Relaxed structures: P63/mmc PdTe(10-10) on Fm-3m CsH(100)

5 cells of PdTe(10-10) on 6 of CsH(100), with [2-423] along [01-3]; the film is strained by +4.9% and −4.2% in the plane and +0.3% along its normal. The learned potential PET-MAD placed the film on the substrate, for up to three pairs of terminations. DFT then relaxed up to 6 Å on each side of the interface, with the rest of the substrate held and the rest of the film rigid, and the same atoms of each slab alone.

The interface (36 Cs, 36 H, 40 Pd and 40 Te atoms), relaxed in r2SCAN+rVV10:
152
Lattice="4.4652 8.9303 0 -8.9303 8.9303 0 0 0 46.08" pbc="T T F"
H -0.005 4.459 6.826
Cs -2.233 6.696 6.761
Cs 2.232 6.696 6.761
H -4.47 8.924 6.826
H -0.005 8.924 6.826
H 4.46 8.924 6.826
Cs -6.698 11.161 6.761
Cs -2.233 11.161 6.761
Cs 2.232 11.161 6.761
H -4.47 13.389 6.826
H -0.005 13.389 6.826
Cs -2.233 15.626 6.761
Cs -4.454 4.474 9.916
Cs 0.012 4.474 9.916
H -2.241 6.696 9.902
H 2.224 6.696 9.902
Cs -8.919 8.939 9.916
Cs -4.454 8.939 9.916
Cs 0.012 8.939 9.916
H -6.706 11.161 9.902
H -2.241 11.161 9.902
H 2.224 11.161 9.902
Cs -4.454 13.404 9.916
H -2.241 15.626 9.902
H 0 0 13.081
Cs -2.233 2.233 13.081
H -4.465 4.465 13.081
H 0 4.465 13.081
Cs -6.698 6.698 13.081
Cs -2.233 6.698 13.081
Cs 2.233 6.698 13.081
H -4.465 8.93 13.081
H 0 8.93 13.081
Cs -6.698 11.163 13.081
Cs -2.233 11.163 13.081
H -4.465 13.396 13.081
Cs 0 0 16.239
H -2.233 2.233 16.239
Cs -4.465 4.465 16.239
Cs 0 4.465 16.239
H -6.698 6.698 16.239
H -2.233 6.698 16.239
H 2.233 6.698 16.239
Cs -4.465 8.93 16.239
Cs 0 8.93 16.239
H -6.698 11.163 16.239
H -2.233 11.163 16.239
Cs -4.465 13.396 16.239
H 0.005 8.934 19.347
H 0.008 4.45 19.417
H -4.452 4.479 19.422
Cs -2.177 6.746 19.428
Cs 2.194 11.108 19.437
Cs -6.642 11.168 19.442
H -4.458 13.4 19.406
H 0.01 0.017 19.481
H -4.445 8.918 19.482
Cs -2.267 15.61 19.453
Cs 2.242 6.725 19.567
Cs -2.227 11.152 19.552
Cs -0.002 4.386 22.515
Cs -4.446 4.586 22.524
H -2.124 6.766 22.497
H 2.179 11.135 22.509
H -6.593 11.22 22.514
H -2.272 15.633 22.528
H 2.254 6.713 22.732
H -2.19 11.196 22.721
Cs -4.413 8.942 22.766
Cs -8.868 9.004 22.787
Cs -4.451 13.416 23.361
Cs 0.045 8.944 23.494
Te -2.936 10.756 26.047
Te -0.3 5.449 26.129
Te 3.248 7.215 26.064
Te -6.546 8.988 26.091
Te 0.637 12.515 26.123
Pd -0.062 0.49 27.3
Pd -1.385 3.189 27.32
Pd 2.166 4.984 27.292
Pd -2.755 5.848 27.313
Pd 0.824 7.657 27.312
Pd -4.087 8.549 27.293
Pd -0.508 10.316 27.311
Pd -5.402 11.203 27.276
Pd -1.838 12.98 27.282
Pd -3.208 15.697 27.28
Te -4.3 13.447 28.339
Te 1.068 2.741 28.358
Te -5.208 6.294 28.35
Te -1.638 8.094 28.376
Te 1.956 9.877 28.381
Te -2.07 4.522 29.699
Te 1.506 6.303 29.695
Te -4.747 9.884 29.671
Te -1.18 11.666 29.691
Te -3.858 17.014 29.674
Pd 0.396 4.063 30.83
Pd -4.535 4.977 30.825
Pd -0.956 6.755 30.834
Pd -5.861 7.645 30.819
Pd 2.618 8.537 30.837
Pd -2.291 9.431 30.836
Pd -7.207 10.323 30.82
Pd 1.283 11.218 30.837
Pd -3.639 12.12 30.827
Pd -4.963 14.779 30.827
Te -0.73 1.843 32.074
Te -3.409 7.202 32.074
Te 0.163 8.988 32.074
Te -6.088 12.56 32.074
Te -2.516 14.346 32.074
Te -0.285 5.413 33.245
Te 3.287 7.199 33.245
Te -6.537 8.985 33.245
Te -2.964 10.771 33.245
Te 0.608 12.557 33.245
Pd -0.056 0.49 34.463
Pd -1.411 3.199 34.46
Pd 2.161 4.985 34.46
Pd -2.735 5.848 34.463
Pd 0.837 7.634 34.463
Pd -4.09 8.557 34.46
Pd -0.518 10.343 34.46
Pd -5.414 11.207 34.463
Pd -1.842 12.993 34.463
Pd -3.197 15.701 34.46
Te 1.055 2.737 35.624
Te -5.196 6.309 35.624
Te -1.624 8.095 35.624
Te 1.948 9.881 35.624
Te -4.303 13.453 35.624
Te -2.069 4.52 36.966
Te 1.503 6.306 36.966
Te -4.749 9.878 36.966
Te -1.176 11.664 36.966
Te -3.856 17.023 36.966
Pd 0.408 4.036 38.002
Pd -4.545 5.006 38.003
Pd -0.973 6.792 38.003
Pd -5.843 7.608 38.002
Pd 2.6 8.578 38.003
Pd -2.271 9.395 38.002
Pd -7.224 10.364 38.003
Pd 1.301 11.181 38.002
Pd -3.652 12.15 38.003
Pd -4.95 14.753 38.002
Te -0.728 1.842 39.238
Te -3.407 7.2 39.238
Te 0.165 8.986 39.238
Te -6.086 12.558 39.238
Te -2.514 14.344 39.238

The strained slab of P63/mmc PdTe(10-10) alone (40 Pd and 40 Te atoms), relaxed in r2SCAN+rVV10:
80
Lattice="4.4652 8.9303 0 -8.9303 8.9303 0 0 0 26.88" pbc="T T F"
Te -0.28 5.403 6.883
Te 3.292 7.189 6.883
Te -6.531 8.975 6.883
Te -2.959 10.761 6.883
Te 0.613 12.547 6.883
Pd -0.046 0.468 8.097
Pd -1.407 3.193 8.098
Pd 2.165 4.979 8.098
Pd -2.725 5.826 8.097
Pd 0.848 7.612 8.097
Pd -4.086 8.551 8.098
Pd -0.514 10.337 8.098
Pd -5.404 11.184 8.097
Pd -1.832 12.97 8.097
Pd -3.193 15.695 8.098
Te 1.059 2.723 9.141
Te -5.192 6.295 9.141
Te -1.62 8.082 9.141
Te 1.952 9.868 9.141
Te -4.299 13.44 9.141
Te -2.067 4.51 10.471
Te 1.505 6.296 10.471
Te -4.747 9.868 10.471
Te -1.174 11.654 10.471
Te -3.853 17.012 10.471
Pd 0.394 4.058 11.615
Pd -4.529 4.962 11.615
Pd -0.957 6.748 11.615
Pd -5.858 7.63 11.615
Pd 2.615 8.534 11.615
Pd -2.286 9.416 11.615
Pd -7.208 10.32 11.615
Pd 1.287 11.202 11.615
Pd -3.636 12.106 11.615
Pd -4.965 14.774 11.615
Te -0.728 1.831 12.855
Te -3.408 7.189 12.855
Te 0.165 8.975 12.855
Te -6.087 12.547 12.855
Te -2.515 14.333 12.855
Te -0.283 5.401 14.026
Te 3.289 7.187 14.026
Te -6.535 8.973 14.026
Te -2.962 10.759 14.026
Te 0.61 12.545 14.026
Pd -0.054 0.478 15.244
Pd -1.409 3.186 15.241
Pd 2.163 4.972 15.241
Pd -2.733 5.836 15.244
Pd 0.839 7.622 15.244
Pd -4.088 8.544 15.241
Pd -0.516 10.331 15.241
Pd -5.412 11.194 15.244
Pd -1.84 12.98 15.244
Pd -3.195 15.689 15.241
Te 1.057 2.724 16.405
Te -5.195 6.296 16.405
Te -1.622 8.082 16.405
Te 1.95 9.868 16.405
Te -4.301 13.441 16.405
Te -2.067 4.508 17.747
Te 1.505 6.294 17.747
Te -4.747 9.866 17.747
Te -1.174 11.652 17.747
Te -3.854 17.01 17.747
Pd 0.41 4.024 18.783
Pd -4.543 4.994 18.784
Pd -0.971 6.78 18.784
Pd -5.842 7.596 18.783
Pd 2.601 8.566 18.784
Pd -2.269 9.382 18.783
Pd -7.222 10.352 18.784
Pd 1.303 11.168 18.783
Pd -3.65 12.138 18.784
Pd -4.948 14.74 18.783
Te -0.726 1.829 20.018
Te -3.405 7.188 20.018
Te 0.167 8.974 20.018
Te -6.084 12.546 20.018
Te -2.512 14.332 20.018
